Relaxed structures from a DFT study of Au on W's site in free-standing monolayer 2H-WS2

They can include metastable forms and reference structures, such as a clean host or a free molecule. Learned potentials proposed many of the starting structures, and made any amorphous part.

A slab (AuS72W35, charge +1), relaxed in r2SCAN+rVV10:
108
Lattice="19.0199 0 0 -9.5099 16.4717 0 0 0 19" pbc="T T F"
S 3.132 1.808 7.91
S 6.334 1.833 7.871
S 9.511 1.834 7.862
S 12.688 1.833 7.869
S 15.891 1.807 7.909
S 0.002 1.99 7.891
S -1.596 4.625 7.885
S 1.599 4.626 7.886
S 4.755 4.568 7.871
S 7.926 4.575 7.862
S 11.096 4.575 7.861
S 14.267 4.567 7.869
S -3.173 7.332 7.865
S 0.001 7.342 7.866
S 3.175 7.332 7.866
S 6.344 7.318 7.862
S 9.511 7.321 7.861
S 12.677 7.319 7.861
S -4.746 10.057 7.864
S -1.581 10.068 7.863
S 1.583 10.067 7.864
S 4.748 10.057 7.865
S 7.932 10.07 7.869
S 11.09 10.071 7.869
S -6.301 12.776 7.884
S -3.15 12.801 7.866
S 0.001 12.808 7.864
S 3.152 12.8 7.866
S 6.301 12.773 7.883
S 9.51 12.857 7.908
S -7.778 15.474 7.883
S -4.702 15.542 7.885
S 4.703 15.542 7.884
S 7.783 15.475 7.884
S -1.573 15.554 7.866
S 1.574 15.554 7.865
W 6.373 0.003 9.439
W 9.511 0.004 9.429
W 12.648 0.003 9.439
W 4.751 2.743 9.441
W 7.927 2.748 9.428
W 11.095 2.748 9.427
W 14.271 2.742 9.439
W 0.001 5.536 9.443
W 3.19 5.517 9.439
W 6.343 5.49 9.428
W 9.511 5.491 9.424
W 12.679 5.49 9.427
W 15.832 5.516 9.438
W -1.585 8.247 9.432
W 1.587 8.247 9.433
W 4.759 8.234 9.429
W 7.928 8.234 9.427
W 11.094 8.234 9.427
W 14.262 8.234 9.428
W -3.16 10.974 9.432
W 0.001 10.981 9.43
W 3.162 10.974 9.432
W 6.327 10.951 9.438
W 9.511 10.987 9.439
W 12.694 10.952 9.438
W -4.714 13.704 9.442
W -1.574 13.722 9.433
W 1.575 13.722 9.433
W 4.716 13.703 9.442
W -1.562 2.822 9.456
W 1.565 2.822 9.456
W -7.847 13.708 9.453
W 7.847 13.706 9.451
W -6.283 16.414 9.454
W 6.284 16.414 9.452
Au 0.007 0.003 10.09
S 3.16 1.824 10.998
S 6.348 1.838 10.999
S 9.511 1.837 10.992
S 12.674 1.838 10.998
S 15.861 1.822 10.997
S 4.766 4.578 10.999
S 7.93 4.578 10.99
S 11.092 4.578 10.989
S 14.256 4.577 10.998
S -1.608 4.657 11.01
S 1.61 4.657 11.011
S -3.178 7.341 10.999
S 3.179 7.341 11
S 6.347 7.318 10.992
S 9.511 7.317 10.989
S 12.675 7.318 10.991
S 0.001 7.354 11.005
S -4.741 10.049 10.999
S 4.743 10.049 10.999
S -1.58 10.068 10.998
S 1.581 10.069 10.998
S 7.93 10.057 10.998
S 11.092 10.057 10.998
S -6.282 12.75 11.009
S -3.141 12.794 11.005
S 0.001 12.806 10.998
S 3.142 12.795 11.005
S 6.283 12.751 11.009
S 9.509 12.825 10.995
S -4.671 15.537 11.011
S 4.675 15.537 11.009
S -1.562 15.554 11
S 1.565 15.554 11
S 0 2.124 11.139
S -7.67 15.41 11.135
S 7.677 15.413 11.132

A slab (AuS72W35, charge +1, net moment 2 μB), relaxed in r2SCAN+rVV10:
108
Lattice="19.0199 0 0 -9.5099 16.4717 0 0 0 19" pbc="T T F"
S 6.286 12.747 7.83
S 4.677 15.535 7.837
S 7.759 15.45 7.76
S 6.323 1.836 7.921
S 9.503 1.833 7.889
S 12.683 1.834 7.871
S 15.905 1.841 7.891
S -1.576 4.635 7.913
S 1.602 4.62 7.937
S 4.753 4.562 7.921
S 7.921 4.568 7.895
S 11.095 4.571 7.88
S 14.271 4.572 7.879
S -3.169 7.335 7.883
S 0.004 7.344 7.898
S 3.173 7.327 7.898
S 6.339 7.305 7.886
S 9.511 7.306 7.876
S 12.682 7.312 7.874
S 4.74 10.046 7.87
S 7.922 10.041 7.861
S 11.103 10.049 7.87
S -4.747 10.061 7.88
S -1.586 10.073 7.885
S 1.577 10.067 7.882
S -6.3 12.788 7.889
S -3.164 12.813 7.896
S -0.011 12.812 7.882
S 3.138 12.794 7.86
S 9.533 12.794 7.858
S -4.741 15.558 7.926
S -1.591 15.562 7.899
S 1.562 15.556 7.876
S 3.133 1.821 7.995
S 0.007 1.979 7.972
S -7.867 15.498 7.959
W 12.661 0 9.432
W 11.1 2.742 9.444
W 14.275 2.736 9.435
W 9.514 5.485 9.447
W 12.683 5.486 9.441
W 7.928 8.226 9.439
W 11.097 8.224 9.438
W 14.26 8.235 9.443
W -0.002 10.987 9.45
W 3.164 10.978 9.438
W 6.328 10.954 9.424
W 9.506 10.961 9.422
W 12.688 10.959 9.447
W 1.577 13.723 9.44
W 4.727 13.706 9.407
W 7.876 13.674 9.355
W 6.304 16.399 9.354
W 6.356 0.003 9.481
W 9.51 0.003 9.453
W 4.757 2.75 9.505
W 7.929 2.745 9.466
W -1.581 2.849 9.506
W -3.185 5.517 9.454
W 0.007 5.547 9.487
W 3.192 5.523 9.485
W 6.346 5.489 9.465
W 4.761 8.238 9.451
W -1.588 8.254 9.455
W 1.588 8.255 9.46
W -3.167 10.978 9.452
W 11.139 13.644 9.464
W -4.733 13.715 9.474
W -1.58 13.726 9.459
W -6.289 16.419 9.536
W 1.579 2.856 9.556
Au 0.279 0.268 9.777
S 7.895 15.515 10.903
S 6.36 1.835 11.048
S 9.524 1.832 11.019
S 12.69 1.825 11.002
S 15.869 1.783 10.974
S 7.939 4.579 11.023
S 11.102 4.572 11.007
S 14.26 4.563 11.007
S -1.615 4.677 11.048
S -3.183 7.343 11.016
S 6.351 7.328 11.016
S 9.514 7.316 11.005
S 12.677 7.313 11.006
S -0.002 7.374 11.037
S 3.184 7.361 11.032
S -4.753 10.053 11.013
S -1.585 10.077 11.019
S 1.587 10.085 11.016
S 4.754 10.07 11.005
S 7.923 10.058 10.994
S 11.085 10.051 10.999
S -6.306 12.756 11.036
S -3.15 12.796 11.028
S 0.007 12.812 11.016
S 3.167 12.809 10.997
S 6.322 12.793 10.966
S 9.479 12.798 10.966
S 4.741 15.537 10.968
S -1.563 15.553 11.029
S 1.586 15.553 11.007
S 3.179 1.835 11.082
S 4.774 4.594 11.05
S 1.614 4.696 11.079
S -7.756 15.412 11.15
S -4.684 15.529 11.066
S -0.02 2.184 11.24

A slab (AuS72W35, charge +1), relaxed in r2SCAN+rVV10:
108
Lattice="19.0199 0 0 -9.5099 16.4717 0 0 0 19" pbc="T T F"
S -0.021 2.088 7.782
S -7.713 15.409 7.783
S 3.198 1.845 7.881
S 6.371 1.836 7.925
S -1.609 4.632 7.92
S 4.777 4.598 7.925
S 1.609 4.685 7.886
S -0.003 7.357 7.939
S 3.184 7.354 7.945
S -6.303 12.761 7.92
S -3.139 12.789 7.939
S -4.648 15.521 7.886
S -1.549 15.55 7.945
S 9.525 1.831 7.959
S 12.675 1.823 7.981
S 15.825 1.796 8.006
S 7.939 4.582 7.952
S 11.096 4.574 7.968
S 14.25 4.564 7.971
S -3.182 7.33 7.954
S 6.349 7.332 7.96
S 9.51 7.32 7.968
S 12.673 7.315 7.963
S -4.752 10.05 7.954
S -1.58 10.068 7.951
S 1.591 10.079 7.96
S 4.755 10.075 7.975
S 7.917 10.063 7.981
S 11.079 10.056 7.971
S 0.015 12.808 7.96
S 3.174 12.812 7.986
S 6.33 12.811 8.026
S 9.468 12.804 8.006
S 4.752 15.546 8.026
S 1.594 15.551 7.975
S 7.942 15.565 8.131
Au 0.473 0.274 9.279
W 1.589 2.867 9.412
W -6.232 16.412 9.412
W 6.367 0.001 9.491
W 9.515 0.001 9.526
W 7.932 2.747 9.51
W 11.093 2.747 9.536
W 4.77 2.753 9.466
W 17.359 2.835 9.494
W -3.18 5.507 9.519
W 0.006 5.522 9.487
W 3.186 5.513 9.491
W 6.346 5.494 9.51
W 9.511 5.49 9.528
W 12.676 5.493 9.532
W -1.59 8.244 9.514
W 1.587 8.247 9.514
W 4.759 8.238 9.526
W 7.926 8.231 9.537
W 11.096 8.229 9.532
W 14.26 8.232 9.523
W -6.33 10.963 9.519
W -3.165 10.971 9.515
W -0.001 10.98 9.523
W 3.164 10.978 9.541
W 11.134 13.614 9.495
W -4.724 13.714 9.487
W -1.573 13.721 9.514
W 1.581 13.721 9.541
W 12.657 0 9.556
W 14.248 2.741 9.552
W 6.33 10.959 9.557
W 9.499 10.966 9.552
W 4.729 13.71 9.582
W 7.886 13.705 9.636
W 6.304 16.445 9.636
S -0.026 1.882 10.934
S -7.894 15.507 10.933
S 3.148 1.816 10.969
S 1.594 4.604 11.047
S -4.725 15.549 11.047
S 6.33 1.835 11.054
S 9.5 1.833 11.09
S 12.66 1.835 11.117
S 15.849 1.864 11.12
S -1.579 4.626 11.075
S 4.755 4.562 11.054
S 7.921 4.572 11.081
S 11.09 4.579 11.097
S 14.261 4.589 11.097
S -3.171 7.33 11.086
S 0.001 7.33 11.07
S 3.171 7.32 11.076
S 6.338 7.308 11.09
S 9.512 7.313 11.097
S 12.68 7.32 11.096
S 4.739 10.046 11.108
S 7.921 10.044 11.117
S -4.747 10.059 11.086
S -1.587 10.064 11.084
S 1.575 10.059 11.093
S 11.106 10.053 11.097
S -6.293 12.79 11.075
S -3.161 12.806 11.07
S -0.01 12.805 11.093
S 3.138 12.792 11.124
S 9.54 12.791 11.121
S -1.585 15.556 11.076
S 1.561 15.551 11.108
S 6.292 12.753 11.152
S 4.682 15.543 11.152
S 7.785 15.474 11.218

A slab (AuS72W35, charge +1, net moment 4 μB), relaxed in r2SCAN+rVV10:
108
Lattice="19.0199 0 0 -9.5099 16.4717 0 0 0 19" pbc="T T F"
S 6.328 1.829 7.936
S 9.501 1.831 7.935
S 12.666 1.836 7.936
S 15.833 1.845 7.946
S -0.043 2.01 7.904
S -1.607 4.65 7.922
S 1.586 4.629 7.932
S 4.748 4.565 7.936
S 7.916 4.57 7.937
S 11.084 4.574 7.936
S 14.249 4.587 7.934
S -3.176 7.339 7.933
S 0.001 7.349 7.933
S 3.174 7.332 7.936
S 6.336 7.312 7.935
S 9.503 7.311 7.936
S 12.674 7.316 7.935
S 11.098 10.045 7.934
S -4.741 10.05 7.933
S -1.575 10.071 7.934
S 1.591 10.073 7.934
S 4.757 10.063 7.936
S 7.923 10.05 7.935
S -6.284 12.753 7.919
S -3.143 12.797 7.932
S 0.01 12.812 7.934
S 3.169 12.81 7.936
S 6.324 12.796 7.926
S 9.514 12.788 7.944
S -7.782 15.423 7.892
S -4.706 15.529 7.93
S 7.877 15.528 7.941
S -1.572 15.553 7.935
S 1.584 15.559 7.935
S 4.736 15.55 7.926
S 3.132 1.808 7.957
W 9.512 0.003 9.5
W 12.674 0.003 9.5
W 15.791 0.005 9.5
Au 0.188 0.107 9.5
W 4.739 2.735 9.5
W 7.915 2.74 9.5
W 11.082 2.746 9.5
W 1.55 2.823 9.501
W 14.245 2.76 9.5
W -1.642 2.855 9.503
W -3.189 5.521 9.5
W -0.007 5.532 9.501
W 3.175 5.504 9.501
W 6.331 5.483 9.5
W 9.501 5.485 9.5
W 12.668 5.492 9.5
W -1.586 8.249 9.5
W 1.589 8.25 9.5
W 4.759 8.235 9.5
W 7.919 8.223 9.5
W 11.091 8.224 9.5
W 14.261 8.233 9.5
W -6.323 10.949 9.5
W -3.158 10.972 9.5
W 0.008 10.985 9.5
W 3.174 10.981 9.5
W 6.34 10.973 9.5
W 9.513 10.956 9.5
W -7.857 13.622 9.497
W -4.722 13.699 9.499
W -1.57 13.722 9.5
W 1.588 13.728 9.5
W 4.752 13.724 9.5
W 7.899 13.672 9.499
W -6.289 16.401 9.499
W -3.154 16.469 9.5
S 3.132 1.807 11.043
S 6.328 1.828 11.064
S 9.501 1.831 11.065
S 12.666 1.836 11.065
S 15.832 1.845 11.055
S -0.044 2.019 11.108
S 1.586 4.63 11.07
S 4.748 4.565 11.065
S 7.916 4.57 11.064
S 11.084 4.574 11.065
S 14.249 4.588 11.066
S -1.607 4.652 11.081
S -3.176 7.34 11.068
S 3.174 7.332 11.065
S 6.336 7.312 11.066
S 9.503 7.311 11.065
S 12.673 7.317 11.066
S 0.001 7.35 11.068
S 11.098 10.046 11.066
S -4.742 10.051 11.067
S -1.576 10.071 11.067
S 1.591 10.074 11.066
S 4.757 10.063 11.065
S 7.923 10.051 11.064
S -6.286 12.755 11.079
S -3.144 12.797 11.067
S 0.01 12.812 11.066
S 3.169 12.81 11.064
S 6.325 12.797 11.073
S 9.515 12.788 11.053
S -7.789 15.428 11.097
S -4.707 15.529 11.069
S 7.877 15.528 11.058
S -1.572 15.553 11.064
S 1.584 15.559 11.064
S 4.736 15.55 11.073

A slab (AuS72W35, charge +1), relaxed in HSE06:
108
Lattice="18.9535 0 0 -9.4768 16.4142 0 0 0 19" pbc="T T F"
S 3.118 1.8 7.92
S 6.31 1.827 7.874
S 9.477 1.828 7.865
S 12.644 1.826 7.874
S 15.837 1.8 7.919
S 0.001 1.994 7.894
S -1.591 4.611 7.891
S 1.592 4.611 7.891
S 4.737 4.551 7.874
S 7.897 4.559 7.864
S 11.057 4.559 7.864
S 14.217 4.551 7.874
S -3.162 7.306 7.868
S 0 7.317 7.869
S 3.163 7.306 7.868
S 6.322 7.293 7.865
S 9.477 7.295 7.864
S 12.632 7.293 7.865
S -4.73 10.022 7.868
S -1.576 10.033 7.865
S 1.577 10.032 7.865
S 4.731 10.022 7.868
S 7.904 10.036 7.874
S 11.05 10.037 7.873
S -6.279 12.73 7.89
S 6.278 12.729 7.89
S -3.14 12.756 7.869
S 0 12.763 7.865
S 3.14 12.756 7.869
S 9.477 12.814 7.918
S -7.746 15.416 7.89
S 7.748 15.416 7.892
S -4.687 15.487 7.891
S -1.568 15.5 7.868
S 1.568 15.5 7.868
S 4.687 15.487 7.89
W 6.351 0.003 9.438
W 9.477 0.003 9.427
W 12.603 0.002 9.438
W 4.734 2.733 9.441
W 7.898 2.738 9.426
W 11.056 2.738 9.426
W 14.22 2.733 9.44
W 0 5.52 9.443
W 3.178 5.499 9.438
W 6.321 5.471 9.426
W 9.477 5.471 9.422
W 12.634 5.471 9.426
W 15.776 5.498 9.438
W -1.58 8.219 9.43
W 1.581 8.219 9.43
W 4.741 8.205 9.426
W 7.899 8.205 9.426
W 11.055 8.205 9.426
W 14.213 8.205 9.426
W -3.149 10.936 9.43
W 0 10.943 9.427
W 3.149 10.936 9.43
W 6.304 10.913 9.438
W 9.477 10.948 9.44
W 12.65 10.913 9.438
W -4.696 13.654 9.443
W -1.568 13.673 9.43
W 1.569 13.673 9.43
W 4.697 13.654 9.443
W -1.556 2.816 9.46
W 1.557 2.816 9.46
W -7.816 13.659 9.459
W 7.816 13.658 9.458
W -6.26 16.354 9.459
W 6.26 16.353 9.459
Au 0.002 0.002 10.096
S 3.15 1.819 10.996
S 6.326 1.832 10.994
S 9.477 1.83 10.985
S 12.628 1.832 10.993
S 15.804 1.818 10.995
S -1.604 4.646 11.008
S 1.604 4.646 11.008
S 4.749 4.562 10.994
S 7.902 4.562 10.983
S 11.053 4.562 10.983
S 14.205 4.562 10.993
S -3.167 7.317 10.993
S 0 7.331 11
S 3.167 7.317 10.993
S 6.323 7.292 10.985
S 9.477 7.291 10.983
S 12.631 7.292 10.985
S -4.724 10.013 10.993
S -1.574 10.034 10.991
S 1.575 10.034 10.991
S 4.724 10.013 10.993
S 7.901 10.02 10.993
S 11.053 10.02 10.993
S -6.256 12.703 11.007
S -3.128 12.749 11
S 3.128 12.749 11
S 6.256 12.702 11.007
S 0 12.761 10.991
S 9.476 12.777 10.994
S -4.651 15.48 11.007
S -1.557 15.498 10.993
S 1.557 15.498 10.993
S 4.652 15.48 11.007
S 0 2.129 11.136
S -7.635 15.35 11.134
S 7.636 15.351 11.133

A slab (AuS72W35, charge +1, net moment 2 μB), relaxed in HSE06:
108
Lattice="18.9535 0 0 -9.4768 16.4142 0 0 0 19" pbc="T T F"
S 6.263 12.699 7.831
S 7.724 15.387 7.76
S 4.661 15.478 7.841
S 6.299 1.828 7.924
S 9.47 1.824 7.892
S 12.642 1.826 7.875
S 15.858 1.832 7.9
S 4.735 4.545 7.924
S 7.893 4.549 7.897
S -1.569 4.622 7.919
S 1.597 4.608 7.942
S 11.058 4.552 7.882
S 14.224 4.553 7.883
S -3.158 7.31 7.886
S 0.004 7.32 7.901
S 3.162 7.302 7.9
S 6.316 7.276 7.887
S 9.479 7.277 7.876
S 12.64 7.284 7.875
S -4.73 10.026 7.881
S -1.581 10.039 7.886
S 1.57 10.032 7.884
S 4.722 10.009 7.87
S 7.894 10.002 7.862
S 11.067 10.01 7.871
S -6.281 12.744 7.891
S 3.126 12.748 7.862
S 9.499 12.742 7.861
S -3.154 12.768 7.898
S -0.012 12.768 7.884
S -4.728 15.503 7.929
S -1.587 15.507 7.902
S 1.557 15.501 7.879
S 3.119 1.815 8.002
S 0.012 1.983 7.979
S -7.851 15.451 7.97
W 11.063 2.731 9.442
W 14.228 2.724 9.435
W 9.481 5.463 9.444
W 12.64 5.464 9.439
W 4.744 8.209 9.447
W 7.9 8.193 9.434
W 11.059 8.192 9.433
W 14.211 8.206 9.44
W -3.157 10.94 9.449
W -0.003 10.949 9.447
W 3.152 10.939 9.435
W 6.305 10.913 9.42
W 9.473 10.916 9.419
W 12.645 10.92 9.443
W 7.849 13.614 9.356
W 1.571 13.674 9.437
W 4.71 13.656 9.404
W 6.284 16.332 9.355
W 3.141 16.412 9.43
W 6.331 0.001 9.48
W 9.476 0.001 9.451
W 4.74 2.739 9.506
W 7.902 2.733 9.464
W -1.566 2.844 9.508
W -3.172 5.499 9.454
W 0.007 5.532 9.487
W 3.181 5.506 9.484
W 6.324 5.468 9.463
W -1.582 8.227 9.453
W 1.583 8.228 9.458
W 11.096 13.593 9.463
W -4.719 13.666 9.472
W -1.575 13.677 9.456
W -6.271 16.359 9.537
W 1.574 2.852 9.561
Au 0.246 0.273 9.79
S 7.854 15.445 10.905
S 6.338 1.826 11.042
S 9.492 1.823 11.012
S 12.648 1.817 10.995
S 15.817 1.772 10.968
S 14.211 4.545 11.001
S 4.758 4.578 11.045
S 7.912 4.561 11.016
S 11.064 4.554 11
S -1.61 4.666 11.045
S -3.172 7.32 11.01
S 3.174 7.338 11.025
S 6.329 7.3 11.008
S 9.481 7.288 10.996
S 12.633 7.286 10.997
S -0.002 7.353 11.032
S -4.737 10.018 11.005
S -1.58 10.043 11.012
S 4.737 10.033 10.997
S 7.894 10.018 10.984
S 11.048 10.012 10.99
S 1.581 10.051 11.009
S -6.286 12.71 11.03
S 6.298 12.742 10.96
S 9.443 12.742 10.961
S -3.141 12.751 11.021
S 0.006 12.767 11.009
S 3.155 12.762 10.989
S -1.558 15.497 11.023
S 1.58 15.497 11
S 4.722 15.479 10.963
S 3.169 1.828 11.079
S 1.61 4.689 11.076
S -7.737 15.359 11.136
S -4.67 15.472 11.061
S -0.014 2.194 11.24

A slab (AuS72W35, charge +1), relaxed in HSE06:
108
Lattice="18.9535 0 0 -9.4768 16.4142 0 0 0 19" pbc="T T F"
S -0.017 2.085 7.791
S -7.684 15.358 7.793
S 3.186 1.839 7.884
S 6.349 1.83 7.926
S -1.605 4.616 7.922
S 4.76 4.583 7.925
S 1.602 4.675 7.886
S -0.004 7.333 7.941
S 3.172 7.331 7.946
S -6.283 12.717 7.923
S -3.129 12.744 7.942
S -4.628 15.464 7.887
S -1.542 15.496 7.947
S 9.492 1.824 7.961
S 12.629 1.817 7.982
S 15.766 1.791 8.005
S 14.199 4.549 7.973
S 7.911 4.567 7.953
S 11.057 4.558 7.969
S -3.171 7.305 7.955
S 6.326 7.307 7.96
S 9.476 7.295 7.969
S 12.628 7.29 7.964
S -4.736 10.015 7.956
S -1.575 10.034 7.953
S 1.585 10.046 7.961
S 4.738 10.041 7.976
S 7.888 10.027 7.982
S 11.04 10.021 7.973
S 0.015 12.764 7.962
S 3.162 12.768 7.988
S 6.307 12.765 8.026
S 9.434 12.756 8.004
S 1.588 15.497 7.976
S 4.733 15.493 8.026
S 7.909 15.508 8.134
Au 0.467 0.272 9.278
W 1.582 2.865 9.409
W -6.206 16.352 9.41
W 6.346 0 9.488
W 9.482 0.001 9.523
W 4.753 2.744 9.462
W 7.903 2.738 9.507
W 11.053 2.738 9.533
W 14.196 2.732 9.548
W 17.299 2.821 9.49
W -3.168 5.488 9.516
W 0.005 5.505 9.484
W 3.174 5.497 9.488
W 6.323 5.475 9.506
W 9.477 5.471 9.524
W 12.63 5.474 9.529
W -1.585 8.216 9.512
W 1.581 8.22 9.511
W 4.742 8.211 9.523
W 7.898 8.202 9.533
W 11.056 8.2 9.529
W 14.21 8.204 9.521
W -6.308 10.926 9.516
W -3.154 10.934 9.512
W -0.001 10.942 9.521
W 3.152 10.941 9.538
W 9.464 10.927 9.548
W 11.09 13.57 9.491
W -4.707 13.666 9.485
W -1.568 13.673 9.511
W 1.575 13.673 9.539
W 12.612 0.001 9.553
W 6.306 10.921 9.553
W 4.712 13.663 9.578
W 7.859 13.656 9.63
W 6.281 16.389 9.63
S -0.018 1.878 10.925
S -7.864 15.46 10.924
S 3.137 1.811 10.959
S 6.307 1.829 11.045
S 4.738 4.547 11.045
S 1.589 4.594 11.041
S -4.705 15.493 11.041
S 9.465 1.827 11.082
S 12.614 1.829 11.109
S 15.792 1.86 11.111
S -1.574 4.608 11.066
S 7.892 4.556 11.072
S 11.051 4.564 11.089
S 14.21 4.573 11.089
S -3.161 7.304 11.079
S 0 7.306 11.063
S 3.159 7.297 11.069
S 6.315 7.283 11.081
S 9.478 7.287 11.089
S 12.635 7.295 11.088
S -4.731 10.025 11.079
S -1.582 10.029 11.077
S 1.569 10.025 11.085
S 4.722 10.012 11.1
S 7.891 10.008 11.109
S 11.066 10.019 11.089
S -6.274 12.747 11.067
S 3.127 12.748 11.116
S 6.27 12.708 11.144
S 9.507 12.744 11.112
S -3.15 12.761 11.064
S -0.01 12.76 11.086
S -1.578 15.502 11.069
S 1.556 15.498 11.101
S 4.665 15.489 11.144
S 7.751 15.417 11.209

A slab (AuS72W35, charge +1, net moment 4 μB), relaxed in HSE06:
108
Lattice="18.9535 0 0 -9.4768 16.4142 0 0 0 19" pbc="T T F"
S 6.306 1.822 7.94
S 9.467 1.824 7.94
S 12.621 1.829 7.941
S -0.041 2.007 7.909
S 4.731 4.55 7.941
S -1.601 4.635 7.927
S 1.58 4.617 7.935
S 7.888 4.553 7.941
S 11.045 4.558 7.941
S 14.199 4.572 7.94
S -3.165 7.314 7.938
S 0.001 7.325 7.938
S 3.163 7.308 7.941
S 6.314 7.286 7.94
S 9.47 7.285 7.941
S 12.629 7.291 7.94
S -4.724 10.015 7.937
S -1.57 10.036 7.938
S 1.585 10.039 7.939
S 4.74 10.028 7.94
S 7.894 10.014 7.94
S 11.059 10.009 7.939
S -6.262 12.708 7.924
S 9.481 12.74 7.95
S -3.132 12.751 7.937
S 0.01 12.767 7.939
S 3.158 12.766 7.941
S 6.302 12.752 7.931
S -7.753 15.37 7.898
S -4.688 15.473 7.933
S -1.566 15.498 7.94
S 1.579 15.504 7.941
S 4.718 15.496 7.932
S 7.847 15.473 7.945
S 3.12 1.802 7.963
S 15.775 1.84 7.953
W 9.479 0.002 9.501
W 12.628 0.002 9.501
W 15.735 0.004 9.501
Au 0.181 0.108 9.5
W 4.722 2.726 9.5
W 7.886 2.73 9.5
W 11.043 2.736 9.501
W -1.635 2.845 9.503
W 1.542 2.82 9.501
W 14.194 2.75 9.502
W -3.178 5.503 9.501
W -0.007 5.515 9.501
W 3.164 5.487 9.501
W 6.309 5.464 9.5
W 9.467 5.465 9.501
W 12.623 5.473 9.501
W -1.581 8.221 9.501
W 1.583 8.222 9.501
W 4.742 8.208 9.501
W 7.891 8.194 9.5
W 11.052 8.194 9.5
W 14.212 8.205 9.501
W -6.3 10.91 9.5
W -3.147 10.934 9.5
W 0.008 10.947 9.501
W 3.162 10.944 9.501
W 6.317 10.935 9.5
W 9.479 10.916 9.5
W -7.83 13.574 9.498
W 7.873 13.624 9.5
W -4.704 13.65 9.499
W -1.565 13.673 9.5
W 1.582 13.68 9.501
W 4.735 13.676 9.501
W -6.264 16.34 9.499
W -3.143 16.41 9.5
S 3.121 1.801 11.037
S 9.482 12.74 11.048
S 6.305 1.821 11.059
S 9.467 1.824 11.061
S 12.62 1.829 11.061
S 15.775 1.839 11.051
S -0.042 2.016 11.102
S 4.731 4.549 11.06
S -1.602 4.637 11.076
S 1.58 4.618 11.067
S 7.888 4.553 11.059
S 11.044 4.558 11.061
S 14.199 4.572 11.062
S -3.165 7.315 11.064
S 0.001 7.326 11.064
S 3.163 7.308 11.061
S 6.314 7.286 11.061
S 9.47 7.285 11.06
S 12.629 7.291 11.062
S -4.725 10.016 11.063
S -1.57 10.036 11.063
S 1.585 10.039 11.063
S 4.74 10.029 11.061
S 7.895 10.015 11.06
S 11.059 10.01 11.061
S -6.263 12.71 11.074
S -3.133 12.751 11.063
S 0.01 12.767 11.062
S 3.158 12.766 11.06
S 6.304 12.752 11.069
S -7.759 15.375 11.091
S -4.688 15.473 11.065
S -1.567 15.499 11.06
S 1.578 15.504 11.061
S 4.718 15.495 11.07
S 7.848 15.474 11.055

A slab (AuS72W35, charge +1), relaxed in HSE06:
108
Lattice="18.9535 0 0 -9.4768 16.4142 0 0 0 19" pbc="T T F"
S 7.729 15.373 7.782
S 9.468 1.822 7.917
S 12.64 1.824 7.894
S 15.856 1.825 7.904
S 0.005 2.04 7.942
S 4.736 4.542 7.95
S 7.892 4.546 7.924
S -1.575 4.646 7.926
S 11.056 4.551 7.905
S 14.223 4.556 7.9
S -3.16 7.318 7.908
S 0.005 7.33 7.921
S 3.164 7.305 7.925
S 6.316 7.275 7.916
S 9.478 7.276 7.906
S 12.638 7.285 7.902
S -4.733 10.03 7.911
S -1.582 10.044 7.914
S 1.571 10.035 7.91
S 4.725 10.009 7.9
S 7.896 10.001 7.897
S 11.066 10.01 7.906
S 3.128 12.748 7.89
S 6.268 12.696 7.862
S 9.505 12.739 7.909
S -6.291 12.753 7.935
S -3.16 12.772 7.932
S -0.014 12.77 7.912
S -1.591 15.506 7.932
S 1.555 15.5 7.904
S 4.663 15.473 7.861
S 3.119 1.805 8.031
S 6.297 1.824 7.955
S 1.599 4.615 7.957
S -4.738 15.501 7.97
S -7.919 15.482 8.086
W 14.232 2.723 9.447
W 7.85 13.603 9.393
W 4.713 13.655 9.431
W 6.288 16.326 9.37
W 6.328 0 9.513
W 9.476 0.001 9.478
W 4.738 2.738 9.533
W 7.901 2.732 9.491
W 11.064 2.729 9.464
W -1.561 2.854 9.494
W -3.174 5.503 9.472
W 0.007 5.539 9.501
W 3.181 5.508 9.506
W 6.322 5.466 9.49
W 9.481 5.46 9.47
W 12.641 5.462 9.461
W -1.582 8.23 9.477
W 1.583 8.23 9.483
W 4.744 8.208 9.475
W 7.899 8.189 9.465
W 11.059 8.188 9.464
W 14.21 8.207 9.466
W -3.158 10.941 9.48
W 3.153 10.939 9.463
W 6.305 10.911 9.453
W 9.474 10.91 9.459
W 12.645 10.918 9.478
W -0.002 10.951 9.474
W 11.096 13.58 9.533
W -4.722 13.665 9.514
W -1.576 13.678 9.487
W 1.571 13.675 9.464
W 3.144 16.412 9.451
W 1.572 2.858 9.574
W -6.275 16.357 9.581
Au 0.248 0.295 9.801
S 7.862 15.447 10.928
S 9.494 1.823 11.038
S 12.655 1.817 11.013
S 15.831 1.771 10.968
S 14.214 4.54 11.018
S 7.912 4.559 11.043
S 11.066 4.55 11.023
S -3.171 7.319 11.033
S 6.327 7.296 11.037
S 9.481 7.282 11.026
S 12.636 7.28 11.024
S -4.734 10.013 11.036
S -1.578 10.043 11.039
S 4.735 10.031 11.027
S 7.891 10.01 11.02
S 11.051 10.003 11.026
S 1.581 10.051 11.036
S 6.294 12.741 10.994
S 9.433 12.729 11.011
S 0.008 12.768 11.038
S 3.156 12.764 11.016
S 1.584 15.499 11.024
S 4.729 15.483 10.984
S 3.161 1.835 11.106
S 6.336 1.828 11.071
S 4.755 4.578 11.07
S -1.608 4.661 11.055
S 1.606 4.691 11.092
S 3.172 7.337 11.051
S -0.003 7.353 11.053
S -6.275 12.695 11.08
S -3.137 12.749 11.054
S -4.671 15.473 11.102
S -1.557 15.498 11.053
S -0.016 2.171 11.218
S -7.72 15.332 11.213
